Relaxed point defects in BiGaTeO6 (P-31c)

Each is one defect in a periodic cell, named by the atoms that it adds and removes. Nearby atoms may have rearranged, and its site needn't be the most stable one. Unless it was free, the lattice is the bulk crystal's, which may come from another functional.

O in place of one Bi atom (Bi7Ga8O49Te8, charge -1), loosely relaxed in r2SCAN+rVV10:
72
Lattice="0 0 9.955 10.3104 0 0 5.1552 8.9291 0" pbc="T T T"
O 5.506 8.002 0.398
O 4.576 7.403 1.054
O 1.995 0.016 1.436
O 7.021 0.051 1.445
O 4.144 1.649 1.449
O 9.239 1.75 1.432
O 6.732 2.823 1.448
O 4.503 4.531 1.361
O 9.693 4.513 1.398
O 11.925 6.129 1.437
O 9.447 7.274 1.449
O 1.646 2.808 1.475
O 6.895 5.961 1.454
Te 5.275 5.898 2.445
Te 2.536 1.468 2.515
Te 7.718 1.535 2.49
Ga 10.279 2.941 2.486
Ga 5.098 2.953 2.521
Te 10.325 5.926 2.509
Ga 7.786 7.459 2.477
Ga 12.761 7.536 2.544
O 3.634 6.286 3.295
O 6.116 7.251 3.493
O 3.238 0.044 3.622
O 8.399 0.069 3.553
O 0.936 1.596 3.593
O 6.119 1.622 3.583
O 3.447 2.797 3.597
O 8.599 2.852 3.63
O 5.732 4.482 3.615
O 10.971 4.47 3.59
O 8.738 6.084 3.572
O 11.223 7.221 3.632
Bi 5.127 0.002 5.033
Bi 7.735 4.45 5.018
Bi 12.855 4.485 5.016
Bi 5.142 8.892 5.01
O 11.942 2.933 6.314
O 12.195 8.869 6.337
O 4.229 1.646 6.429
O 9.429 1.645 6.351
O 6.759 2.798 6.389
O 4.484 4.389 6.401
O 9.627 4.417 6.362
O 11.899 6.126 6.415
O 6.743 6.168 6.409
O 14.406 7.222 6.369
O 9.251 7.294 6.418
O 7.042 8.913 6.411
Te 10.328 2.969 7.446
Ga 7.768 1.419 7.484
Ga 2.564 1.49 7.505
Te 5.177 2.958 7.478
Ga 5.088 5.928 7.492
Ga 10.245 5.966 7.471
Te 12.847 7.441 7.492
Te 7.66 7.45 7.516
O 6.083 1.657 8.549
O 11.3 1.781 8.499
O 8.704 2.837 8.455
O 5.839 4.41 8.544
O 10.918 4.462 8.533
O 13.723 6.056 8.531
O 6.042 7.242 8.531
O 11.217 7.302 8.538
O 13.481 8.857 8.527
O 3.582 2.837 8.554
O 8.59 6.109 8.551
O 8.382 8.877 8.566
Bi 7.777 4.365 9.929
Bi 12.802 4.399 9.928
Bi 5.139 0.008 9.951

O in place of one Bi atom (Bi7Ga8O49Te8, charge -3), loosely relaxed in r2SCAN+rVV10:
72
Lattice="0 0 9.955 10.3104 0 0 5.1552 8.9291 0" pbc="T T T"
Bi 2.62 4.524 0.016
O 14.935 8.13 0.699
O 14.336 7.019 1.291
O 1.99 0.077 1.369
O 4.227 1.603 1.425
O 9.285 1.815 1.362
O 6.796 2.802 1.441
O 4.502 4.387 1.444
O 9.624 4.546 1.411
O 9.39 7.287 1.412
O 7.028 0.028 1.476
O 1.726 2.897 1.459
O 6.78 6.024 1.457
O 11.86 6.106 1.46
Te 2.582 1.469 2.445
Te 7.81 1.492 2.45
Ga 10.312 2.98 2.447
Ga 7.671 7.5 2.405
Ga 5.183 2.906 2.532
Te 5.16 5.872 2.526
Te 10.266 5.976 2.51
Ga 12.854 7.445 2.555
O 8.484 0.016 3.524
O 0.996 1.667 3.541
O 6.044 7.283 3.535
O 3.217 0.03 3.589
O 6.207 1.596 3.577
O 3.529 2.736 3.582
O 8.672 2.779 3.621
O 5.821 4.463 3.632
O 10.919 4.52 3.586
O 3.51 6.058 3.592
O 8.673 6.134 3.552
O 11.191 7.279 3.602
Bi 0.051 0.036 4.979
Bi 5.101 0.023 4.986
Bi 7.795 4.448 5.008
Bi 12.861 4.429 4.991
O 6.839 6.111 6.324
O 12.178 8.887 6.295
O 4.208 1.705 6.413
O 9.381 1.677 6.379
O 6.731 2.845 6.386
O 11.91 2.805 6.361
O 9.709 4.399 6.382
O 4.487 4.458 6.378
O 11.991 6.136 6.367
O 9.339 7.256 6.38
O 14.496 7.339 6.362
O 7.132 8.883 6.374
Te 12.895 7.487 7.449
Ga 2.549 1.465 7.536
Ga 7.726 1.476 7.453
Te 10.345 2.931 7.505
Te 5.135 3.011 7.464
Ga 10.342 5.923 7.452
Ga 5.183 6.018 7.472
Te 7.741 7.409 7.475
O 6.05 1.702 8.529
O 11.257 1.684 8.545
O 8.684 2.888 8.475
O 5.809 4.442 8.54
O 11.008 4.425 8.548
O 8.696 6.081 8.521
O 13.796 6.116 8.457
O 6.213 7.235 8.515
O 11.285 7.265 8.514
O 8.495 8.868 8.503
O 13.423 8.928 8.502
O 3.552 2.873 8.554
Bi 10.352 8.922 9.942
Bi 7.738 4.439 9.952

O in place of one Bi atom (Bi7Ga8O49Te8, charge -5), loosely relaxed in r2SCAN+rVV10:
72
Lattice="0 0 9.955 10.3104 0 0 5.1552 8.9291 0" pbc="T T T"
Bi 7.913 4.537 0.06
Bi 12.75 4.606 0.076
Bi 10.31 8.726 0.054
O 4.726 8.121 0.66
O 9.339 1.864 1.312
O 14.288 7.107 1.268
O 7.223 8.893 1.301
O 7.065 0.205 1.415
O 4.328 1.495 1.421
O 1.828 2.737 1.404
O 6.854 2.977 1.439
O 4.323 4.384 1.441
O 9.862 4.469 1.407
O 6.599 5.985 1.391
O 11.836 6.329 1.433
O 9.235 7.098 1.382
Te 2.655 1.321 2.408
Te 7.869 1.624 2.413
Ga 7.59 7.362 2.406
Ga 5.173 2.929 2.45
Ga 10.464 2.92 2.451
Te 5.011 5.899 2.482
Ga 12.806 7.606 2.546
Te 10.275 5.95 2.668
O 8.568 0.146 3.46
O 1.043 1.459 3.47
O 5.895 7.32 3.466
O 8.423 8.812 3.55
O 6.304 1.775 3.569
O 3.587 2.568 3.571
O 8.778 2.862 3.584
O 11.298 4.179 3.636
O 5.614 4.493 3.623
O 8.239 5.926 3.552
O 13.714 6.133 3.555
O 11.303 7.74 3.668
Bi 0.031 0.018 4.96
Bi 5.18 0.184 4.955
Bi 2.66 4.299 4.951
Bi 7.612 4.425 4.956
O 11.852 2.829 6.341
O 9.609 4.405 6.308
O 12.025 6.071 6.312
O 6.861 6.16 6.313
O 9.369 7.333 6.293
O 12.197 8.847 6.315
O 1.973 0.022 6.369
O 9.319 1.656 6.392
O 4.218 7.287 6.393
O 4.122 1.843 6.537
O 6.665 2.712 6.525
O 4.639 4.48 6.543
Ga 10.331 5.931 7.305
Te 12.913 7.423 7.426
Te 7.773 7.472 7.415
Te 10.27 2.947 7.451
Ga 7.675 1.422 7.551
Ga 2.528 1.542 7.588
Te 5.14 3.008 7.65
Ga 5.245 5.999 7.576
O 8.738 6.149 8.436
O 11.293 7.2 8.447
O 11.205 1.729 8.526
O 8.648 2.889 8.495
O 10.92 4.446 8.469
O 13.799 6.084 8.505
O 6.27 7.281 8.506
O 8.511 8.906 8.493
O 13.429 8.854 8.514
O 5.989 1.613 8.678
O 3.512 2.953 8.696
O 5.92 4.426 8.699

O in place of one Bi atom (Bi7Ga8O49Te8, charge -2, atomic moments summing to 0.9 μB), loosely relaxed in r2SCAN+rVV10:
72
Lattice="0 0 9.955 10.3104 0 0 5.1552 8.9291 0" pbc="T T T"
O 4.841 8.113 0.598
O 4.164 7.205 1.325
O 2.032 0.051 1.399
O 4.211 1.658 1.427
O 9.287 1.708 1.407
O 6.795 2.839 1.439
O 4.501 4.502 1.437
O 9.661 4.503 1.395
O 9.406 7.245 1.416
O 7.011 0.046 1.452
O 1.699 2.851 1.464
O 6.769 6.052 1.457
O 11.899 6.101 1.453
Ga 7.73 7.488 2.449
Te 2.587 1.464 2.474
Te 7.765 1.514 2.464
Ga 10.304 2.934 2.455
Ga 5.161 2.954 2.52
Te 5.207 5.898 2.536
Te 10.288 5.932 2.501
Ga 12.797 7.484 2.541
O 8.411 0.029 3.541
O 8.687 6.086 3.546
O 3.569 6.152 3.486
O 6.054 7.292 3.527
O 3.259 0.036 3.612
O 0.993 1.627 3.561
O 6.169 1.631 3.57
O 3.508 2.772 3.584
O 8.663 2.79 3.614
O 5.801 4.484 3.644
O 10.94 4.485 3.585
O 11.189 7.24 3.605
Bi 5.128 0.017 5.001
Bi 10.307 0.025 5.003
Bi 7.788 4.435 5.014
Bi 12.861 4.436 5.001
O 11.924 2.86 6.34
O 6.82 6.109 6.32
O 12.207 8.881 6.323
O 4.211 1.681 6.403
O 9.388 1.684 6.38
O 6.742 2.816 6.398
O 4.482 4.427 6.39
O 9.693 4.414 6.377
O 11.973 6.132 6.386
O 9.309 7.277 6.366
O 14.475 7.29 6.369
O 7.076 8.889 6.367
Ga 10.318 5.957 7.442
Ga 2.547 1.466 7.501
Ga 7.739 1.454 7.49
Te 5.147 2.98 7.465
Te 10.34 2.954 7.489
Ga 5.163 5.977 7.474
Te 7.704 7.415 7.461
Te 12.891 7.469 7.472
O 6.049 1.667 8.539
O 11.271 1.721 8.523
O 3.557 2.844 8.545
O 8.69 2.888 8.484
O 5.822 4.413 8.542
O 10.984 4.449 8.542
O 8.674 6.094 8.505
O 13.782 6.1 8.503
O 6.178 7.214 8.508
O 11.264 7.29 8.518
O 8.452 8.867 8.49
O 13.47 8.898 8.519
Bi 12.861 4.444 9.938
Bi 7.746 4.451 9.93
Bi 10.294 8.925 9.942

O in place of one Bi atom (Bi7Ga8O49Te8, charge -4, atomic moments summing to 0.8 μB), loosely relaxed in r2SCAN+rVV10:
72
Lattice="0 0 9.955 10.3104 0 0 5.1552 8.9291 0" pbc="T T T"
Bi 7.779 4.498 0.041
Bi 2.657 4.591 0.044
Bi 10.313 8.876 0.009
O 14.742 7.927 0.541
O 13.685 7.141 0.814
O 4.506 4.418 1.311
O 2.009 0 1.425
O 4.24 1.6 1.383
O 9.281 1.729 1.381
O 1.716 2.845 1.426
O 6.831 2.874 1.447
O 6.888 0.119 1.503
O 9.595 4.481 1.504
O 11.785 6.008 1.506
O 9.42 7.247 1.525
O 7.023 5.957 1.58
Te 2.607 1.459 2.423
Te 7.776 1.52 2.464
Ga 10.334 2.915 2.457
Ga 5.162 3.006 2.456
Te 5.211 6.035 2.457
Ga 12.787 7.436 2.54
Ga 7.76 7.481 2.548
Te 10.265 5.906 2.602
O 8.453 0.003 3.464
O 1.032 1.616 3.533
O 3.527 2.769 3.512
O 3.316 0.082 3.602
O 6.194 1.706 3.591
O 8.7 2.757 3.635
O 10.971 4.446 3.633
O 5.719 4.547 3.573
O 13.729 6.127 3.611
O 11.176 7.269 3.634
O 8.745 6.091 3.722
O 6.248 7.275 3.759
Bi 2.639 4.498 4.937
Bi 5.158 0.066 4.994
Bi 7.713 4.418 4.998
Bi 5.235 8.914 4.963
O 11.88 2.848 6.347
O 11.988 6.143 6.323
O 4.231 7.294 6.335
O 12.244 8.873 6.291
O 4.194 1.703 6.417
O 9.373 1.694 6.377
O 6.735 2.768 6.425
O 4.593 4.426 6.358
O 9.609 4.434 6.374
O 6.913 6.094 6.379
O 9.359 7.343 6.406
O 7.092 8.891 6.374
Ga 10.341 5.947 7.427
Te 12.935 7.455 7.417
Ga 2.517 1.52 7.511
Ga 7.762 1.459 7.495
Te 5.149 2.979 7.495
Te 10.316 2.96 7.482
Ga 5.233 5.971 7.46
Te 7.752 7.451 7.496
O 3.511 6.032 8.357
O 3.285 0.006 8.509
O 11.239 1.719 8.536
O 3.55 2.896 8.546
O 8.685 2.869 8.503
O 10.961 4.454 8.511
O 6.217 7.22 8.529
O 11.341 7.255 8.493
O 13.498 8.882 8.483
O 6.038 1.634 8.56
O 5.847 4.412 8.552
O 8.747 6.185 8.564

O in place of one Bi atom (Bi7Ga8O49Te8, charge -6, atomic moments summing to 0.8 μB), loosely relaxed in r2SCAN+rVV10:
72
Lattice="0 0 9.955 10.3104 0 0 5.1552 8.9291 0" pbc="T T T"
Bi 8.029 4.439 0.127
Bi 12.701 4.471 0.095
Bi 10.291 8.747 0.083
O 14.087 7.657 0.919
O 15.004 8.636 0.855
O 9.183 2.073 1.258
O 6.96 0.317 1.401
O 1.746 2.594 1.387
O 6.733 3.014 1.438
O 4.178 4.271 1.359
O 9.979 4.526 1.446
O 11.972 6.316 1.409
O 7.279 8.745 1.369
O 4.271 1.444 1.453
O 6.986 5.84 1.458
O 9.432 7.149 1.547
Te 5.055 5.967 2.334
Te 2.605 1.248 2.445
Te 7.761 1.711 2.421
Ga 5.055 2.958 2.435
Ga 10.432 2.906 2.476
Ga 7.745 7.266 2.527
Ga 12.866 7.682 2.481
Te 10.469 5.966 2.717
O 8.548 0.257 3.405
O 0.95 1.351 3.443
O 5.529 4.53 3.533
O 6.226 1.843 3.596
O 3.51 2.544 3.579
O 8.707 2.947 3.563
O 13.726 6.288 3.564
O 6.084 7.232 3.568
O 11.316 7.836 3.58
O 8.428 8.826 3.642
O 11.351 4.046 3.671
O 8.502 5.956 3.728
Bi 2.726 4.396 4.891
Bi 7.565 4.466 4.941
Bi 5.184 8.789 4.914
Bi 5.2 0.19 4.961
O 9.54 4.413 6.25
O 9.372 1.616 6.283
O 11.893 2.892 6.321
O 11.97 6.041 6.304
O 12.242 8.775 6.293
O 1.902 0.002 6.388
O 6.857 6.153 6.377
O 4.199 7.159 6.413
O 9.33 7.367 6.363
O 4.133 1.793 6.547
O 6.666 2.626 6.492
O 4.679 4.415 6.542
Ga 10.264 5.93 7.313
Te 10.255 2.939 7.353
Te 12.904 7.344 7.437
Ga 7.729 1.355 7.485
Te 7.723 7.484 7.478
Ga 2.518 1.56 7.56
Ga 5.234 5.923 7.621
Te 5.177 2.953 7.658
O 8.655 2.794 8.388
O 10.811 4.433 8.421
O 11.284 7.183 8.449
O 3.273 0.001 8.533
O 11.205 1.764 8.48
O 13.763 5.983 8.524
O 8.701 6.182 8.507
O 6.195 7.257 8.547
O 13.479 8.794 8.47
O 6.018 1.549 8.665
O 3.54 2.91 8.692
O 5.958 4.372 8.704

O in place of one Te atom (Bi8Ga8O49Te7, charge +2, atomic moments summing to 1.7 μB), loosely relaxed in r2SCAN+rVV10:
72
Lattice="0 0 9.955 10.3104 0 0 5.1552 8.9291 0" pbc="T T T"
Bi 5.167 0.052 0.012
Bi 7.708 4.459 0.011
Bi 5.224 8.91 0.074
O 4.282 1.477 1.148
O 7.046 0.01 1.307
O 4.486 4.436 1.347
O 9.438 7.378 1.285
O 6.98 8.911 1.252
O 6.849 2.769 1.385
O 9.649 4.534 1.386
O 6.731 6.037 1.426
O 11.903 6.09 1.385
O 4.238 7.191 1.397
O 9.371 1.617 1.457
O 1.714 2.842 1.642
Ga 5.081 2.816 2.295
Te 10.297 6.021 2.438
Ga 12.905 7.397 2.449
Ga 7.64 7.56 2.372
Te 7.722 1.464 2.467
Ga 10.243 3.051 2.526
Te 5.145 5.861 2.495
O 2.293 2.013 2.743
O 3.349 2.775 3.429
O 8.679 6.215 3.443
O 6.077 1.563 3.475
O 5.732 4.358 3.539
O 3.527 6.037 3.542
O 11.24 7.298 3.517
O 13.539 8.927 3.512
O 8.627 2.759 3.587
O 10.878 4.591 3.595
O 6.036 7.202 3.573
O 1.173 1.901 3.65
O 8.38 8.786 3.695
Bi 7.7 4.495 4.947
Bi 12.791 4.525 5.02
Bi 5.179 8.831 5.035
Bi 10.335 8.917 4.956
O 9.421 1.621 6.426
O 4.22 1.668 6.377
O 6.754 2.83 6.409
O 11.904 2.833 6.439
O 4.471 4.445 6.375
O 9.631 4.406 6.39
O 6.811 6.146 6.415
O 9.326 7.281 6.412
O 14.496 7.323 6.42
O 12.262 8.909 6.438
O 11.95 6.186 6.495
O 7.057 8.894 6.492
Te 5.133 2.975 7.438
Ga 2.584 1.504 7.509
Ga 7.756 1.506 7.484
Te 10.308 2.966 7.491
Ga 5.17 5.938 7.476
Ga 10.276 5.93 7.49
Te 7.758 7.423 7.508
Te 12.9 7.494 7.536
O 3.557 2.857 8.524
O 5.804 4.402 8.536
O 6.05 1.603 8.552
O 11.244 1.671 8.616
O 8.713 2.829 8.554
O 10.969 4.44 8.552
O 8.655 6.116 8.572
O 13.801 6.135 8.561
O 6.155 7.295 8.577
O 11.243 7.409 8.637
O 8.537 8.89 8.586
O 13.602 8.913 8.603
Bi 2.616 4.477 9.929

O in place of one Te atom (Bi8Ga8O49Te7, charge -2, atomic moments summing to 1.8 μB), loosely relaxed in r2SCAN+rVV10:
72
Lattice="0 0 9.955 10.3104 0 0 5.1552 8.9291 0" pbc="T T T"
Bi 7.694 4.408 0.016
Bi 5.18 0.08 0.051
Bi 12.824 4.427 0.105
Bi 5.198 8.876 0.06
O 6.95 8.814 1.142
O 11.92 3.032 1.301
O 7.171 0.037 1.42
O 4.331 1.511 1.38
O 9.401 1.666 1.422
O 9.518 4.648 1.422
O 6.737 5.996 1.401
O 11.83 6.167 1.431
O 4.214 7.13 1.412
O 9.376 7.422 1.435
O 6.854 2.767 1.476
O 4.499 4.372 1.471
Ga 10.433 3.072 2.346
Ga 7.595 7.575 2.315
Te 7.833 1.487 2.515
Ga 5.076 2.819 2.541
Te 5.152 5.846 2.491
Te 10.248 6.063 2.512
Ga 12.91 7.414 2.51
O 2.295 1.326 3.072
O 6.014 7.216 3.513
O 8.52 0.002 3.553
O 6.264 1.569 3.622
O 8.769 2.792 3.567
O 5.901 4.473 3.589
O 10.876 4.591 3.56
O 3.541 5.995 3.558
O 8.647 6.302 3.551
O 11.225 7.351 3.575
O 2.71 0.143 3.713
O 1.077 1.763 3.665
O 3.809 2.759 3.91
Bi 2.635 4.286 4.879
Bi 7.775 4.51 4.922
Bi 5.096 0.097 4.964
Bi 5.217 8.86 4.998
O 6.927 0.003 6.268
O 9.387 1.65 6.342
O 14.447 7.361 6.286
O 1.615 2.757 6.42
O 6.72 2.91 6.371
O 4.439 4.45 6.381
O 9.681 4.391 6.369
O 6.797 6.147 6.363
O 11.948 6.151 6.362
O 9.332 7.268 6.385
O 7.116 8.878 6.45
O 4.265 1.642 6.481
Ga 7.693 1.526 7.376
Ga 10.332 5.912 7.448
Ga 5.11 6.013 7.428
Te 12.827 7.477 7.397
Te 10.319 2.934 7.459
Te 5.131 3.031 7.485
Te 7.766 7.404 7.483
Ga 2.595 1.462 7.556
O 8.274 0.024 8.398
O 11.216 1.614 8.545
O 6.096 1.754 8.546
O 8.711 2.817 8.491
O 10.967 4.39 8.533
O 5.774 4.494 8.531
O 8.651 6.068 8.53
O 13.821 6.269 8.454
O 6.157 7.297 8.511
O 11.248 7.304 8.508
O 3.556 2.832 8.569
O 8.481 8.85 8.569

O in place of one Te atom (Bi8Ga8O49Te7, charge -4), loosely relaxed in r2SCAN+rVV10:
72
Lattice="0 0 9.955 10.3104 0 0 5.1552 8.9291 0" pbc="T T T"
Bi 7.81 4.458 0.036
Bi 10.518 8.895 0.019
Bi 5.148 8.891 0.163
O 4.568 1.539 0.979
O 4.498 4.426 1.219
O 7.312 0.061 1.391
O 7.019 2.806 1.402
O 6.736 5.947 1.418
O 11.826 6.235 1.417
O 4.189 7.124 1.403
O 6.75 8.811 1.412
O 9.688 4.531 1.503
O 9.289 7.358 1.457
O 9.523 1.692 1.66
O 12.05 3.111 1.691
Ga 5.154 2.771 2.172
O 2.556 2.076 2.287
Te 5.101 5.787 2.447
Te 10.241 6.077 2.508
Ga 7.585 7.577 2.488
Te 7.833 1.489 2.568
Ga 12.929 7.447 2.592
Ga 10.389 3.064 2.747
O 3.501 2.701 3.216
O 5.727 4.276 3.45
O 6.139 1.562 3.451
O 3.454 5.89 3.462
O 11.149 7.442 3.525
O 8.511 0.038 3.615
O 8.643 6.12 3.551
O 5.997 6.996 3.589
O 8.587 2.88 3.675
O 10.913 4.75 3.696
O 7.953 8.766 3.958
O 11.254 2.298 4.224
Bi 0.651 0.231 4.741
Bi 2.41 4.053 4.849
Bi 4.809 0.067 4.853
Bi 7.592 4.508 4.911
O 11.966 5.945 6.228
O 12.106 8.777 6.228
O 6.778 2.767 6.3
O 4.62 4.428 6.317
O 4.195 7.261 6.291
O 4.14 1.754 6.42
O 9.549 4.32 6.403
O 6.853 6.264 6.395
O 9.321 7.346 6.403
O 9.49 1.534 6.456
O 1.923 0.096 6.602
O 11.94 2.899 6.687
Ga 7.718 1.326 7.315
Ga 10.303 5.866 7.345
Te 12.876 7.334 7.258
Te 5.214 3.004 7.431
Ga 5.186 5.996 7.394
Te 10.242 2.89 7.559
Te 7.764 7.497 7.554
Ga 2.612 1.562 7.739
O 6.078 1.613 8.41
O 3.534 6.052 8.425
O 11.366 7.048 8.387
O 13.41 8.76 8.408
O 5.968 4.439 8.467
O 8.684 6.147 8.526
O 8.628 2.683 8.555
O 3.644 2.973 8.586
O 10.783 4.396 8.62
O 6.157 7.303 8.585
O 8.488 8.908 8.643
O 11.243 1.712 8.753
Bi 12.853 4.6 9.906

O in place of one Te atom (Bi8Ga8O49Te7, charge -6), loosely relaxed in r2SCAN+rVV10:
72
Lattice="0 0 9.955 10.3104 0 0 5.1552 8.9291 0" pbc="T T T"
Bi 7.686 4.547 0.103
Bi 4.642 0.221 0.192
Bi 2.726 3.876 0.243
Bi 0.545 0.417 0.368
O 7.73 8.645 0.777
O 11.452 2.607 0.947
O 4.114 2.211 1.002
O 9.116 1.628 1.42
O 6.757 2.887 1.446
O 9.542 4.489 1.426
O 4.631 4.735 1.431
O 6.878 0.033 1.508
O 12.017 5.909 1.529
O 9.558 7.189 1.481
O 6.877 6.221 1.551
O 4.364 7.457 1.585
Ga 10.295 2.862 2.409
Ga 12.901 7.438 2.438
O 1.289 0.564 2.501
Te 7.579 1.513 2.503
Ga 4.928 3.04 2.502
Te 10.356 5.864 2.514
Ga 7.826 7.811 2.524
Te 5.269 6.083 2.582
O 10.962 1.413 3.529
O 5.977 1.71 3.536
O 3.386 3.182 3.495
O 10.949 4.322 3.52
O 8.193 0.072 3.639
O 8.557 2.796 3.575
O 5.885 4.563 3.603
O 8.798 6.032 3.612
O 8.791 8.896 3.616
O 3.683 6.256 3.673
O 11.341 7.065 3.653
O 6.217 7.25 3.767
Bi 2.634 4.512 4.864
Bi 7.763 4.507 4.932
Bi 10.369 8.814 4.906
Bi 15.265 8.816 5.026
O 4.27 1.717 6.192
O 11.856 2.836 6.196
O 7.007 8.804 6.243
O 9.375 1.732 6.397
O 6.809 2.839 6.408
O 4.535 4.451 6.368
O 9.68 4.497 6.403
O 9.297 7.221 6.355
O 6.796 6.05 6.451
O 11.982 6.266 6.543
O 12.405 8.916 6.52
O 14.493 7.264 6.565
Ga 2.569 1.477 7.134
Te 5.175 2.958 7.382
Te 10.346 3.029 7.426
Te 7.717 7.411 7.422
Ga 7.776 1.475 7.608
Ga 5.114 5.949 7.613
Ga 10.387 6.014 7.571
Te 12.903 7.488 7.71
O 3.318 0.039 8.242
O 1.005 1.651 8.325
O 3.496 2.791 8.304
O 6.015 1.67 8.501
O 11.071 4.404 8.517
O 8.764 2.903 8.562
O 5.764 4.374 8.572
O 8.683 6.172 8.567
O 6.207 7.302 8.561
O 8.46 0.014 8.724
O 13.812 6.12 8.693
O 11.252 7.383 8.682

O in place of one Te atom (Bi8Ga8O49Te7, charge -8), loosely relaxed in r2SCAN+rVV10:
72
Lattice="0 0 9.955 10.3104 0 0 5.1552 8.9291 0" pbc="T T T"
Bi 2.627 4.061 0.135
Bi 7.488 4.539 0.091
Bi 0.543 0.242 0.174
Bi 4.717 0.273 0.154
O 7.777 8.719 0.615
O 11.458 2.593 0.708
O 4.156 2.164 1.041
O 9.495 4.463 1.337
O 9.143 1.55 1.379
O 6.789 2.853 1.472
O 11.932 5.943 1.467
O 9.493 7.204 1.515
O 4.805 4.741 1.563
O 12.067 8.917 1.551
O 4.262 7.359 1.696
O 6.82 6.521 1.81
Ga 10.338 2.828 2.194
O 1.285 0.553 2.376
Ga 7.792 8.031 2.394
Te 7.633 1.472 2.512
Ga 4.952 3.022 2.49
Te 10.28 5.821 2.477
Ga 12.859 7.373 2.506
Te 5.251 6.119 2.792
O 11.024 4.247 3.33
O 11.049 1.437 3.392
O 6.025 1.685 3.536
O 8.632 2.748 3.533
O 3.512 3.125 3.631
O 11.283 7.034 3.639
O 8.238 0.038 3.694
O 8.836 5.866 3.678
O 3.542 6.088 3.734
O 8.736 8.848 3.685
O 6.027 4.641 3.768
O 5.905 7.391 4.036
Bi 12.834 4.402 4.9
Bi 10.361 8.781 4.928
Bi 7.912 4.361 5.023
Bi 10.142 0.141 5.115
O 4.162 1.725 6.164
O 11.762 2.601 6.214
O 7.134 8.619 6.18
O 9.403 7.126 6.288
O 9.126 2.001 6.433
O 6.596 2.876 6.384
O 4.361 4.516 6.403
O 9.961 4.555 6.415
O 7.243 0.115 6.508
O 6.867 5.915 6.487
O 12.133 6.407 6.457
O 4.29 7.424 6.561
Ga 2.547 1.298 7.143
Te 4.997 2.981 7.37
Te 7.846 7.292 7.393
Te 10.378 3.014 7.572
Ga 5.131 5.992 7.573
Ga 10.577 6.021 7.57
Ga 7.645 1.637 7.653
Te 12.976 7.631 7.662
O 8.679 8.839 8.144
O 1.044 1.137 8.239
O 3.354 2.751 8.316
O 5.817 1.645 8.452
O 11.512 4.671 8.55
O 8.812 6.086 8.536
O 5.576 4.373 8.585
O 6.332 7.184 8.576
O 11.329 7.497 8.617
O 8.462 0.165 8.707
O 13.907 6.315 8.701
O 8.203 3.073 8.759

O in place of one Te atom (Bi8Ga8O49Te7, charge +3, atomic moments summing to 0.8 μB), loosely relaxed in r2SCAN+rVV10:
72
Lattice="0 0 9.955 10.3104 0 0 5.1552 8.9291 0" pbc="T T T"
Bi 5.161 0.067 0.014
Bi 7.707 4.46 0.006
Bi 5.204 8.885 0.054
O 1.724 0.016 1.188
O 4.284 1.474 1.173
O 7.037 0.004 1.282
O 4.497 4.455 1.339
O 4.242 7.247 1.324
O 9.414 7.381 1.258
O 9.403 1.545 1.389
O 6.865 2.761 1.365
O 9.641 4.524 1.384
O 6.731 6.063 1.395
O 11.888 6.088 1.379
O 1.738 2.845 1.659
Ga 5.093 2.827 2.295
Ga 7.623 7.593 2.304
Te 7.725 1.444 2.439
Te 10.279 6.024 2.434
Ga 12.886 7.401 2.42
Ga 10.269 3.047 2.508
Te 5.158 5.883 2.476
O 2.306 2.008 2.761
O 3.362 2.764 3.449
O 8.657 6.237 3.427
O 6.094 1.57 3.465
O 8.66 2.728 3.532
O 5.754 4.386 3.522
O 3.534 6.06 3.492
O 6.029 7.243 3.53
O 11.227 7.31 3.503
O 13.539 8.915 3.488
O 10.861 4.599 3.598
O 1.185 1.904 3.661
O 8.426 8.746 3.652
Bi 7.71 4.495 4.945
Bi 10.329 8.912 4.941
Bi 12.782 4.525 5.019
Bi 5.165 8.827 5.034
O 9.413 1.622 6.439
O 4.215 1.656 6.388
O 6.749 2.831 6.405
O 4.457 4.439 6.378
O 9.63 4.404 6.405
O 6.804 6.155 6.439
O 9.332 7.293 6.423
O 14.494 7.312 6.442
O 11.901 2.822 6.491
O 11.956 6.186 6.523
O 7.047 8.899 6.503
O 12.287 8.911 6.532
Te 5.128 2.97 7.437
Ga 2.587 1.493 7.53
Ga 7.754 1.53 7.497
Te 10.29 2.961 7.508
Ga 5.164 5.924 7.481
Ga 10.274 5.932 7.501
Te 7.76 7.439 7.512
Te 12.92 7.468 7.577
O 3.559 2.843 8.541
O 5.804 4.4 8.533
O 6.059 1.606 8.564
O 8.701 2.824 8.574
O 10.953 4.425 8.574
O 8.645 6.131 8.577
O 13.81 6.115 8.592
O 6.119 7.338 8.603
O 8.53 8.894 8.601
O 11.2 1.606 8.665
O 11.271 7.414 8.674
O 13.725 8.899 8.675
Bi 2.609 4.454 9.949
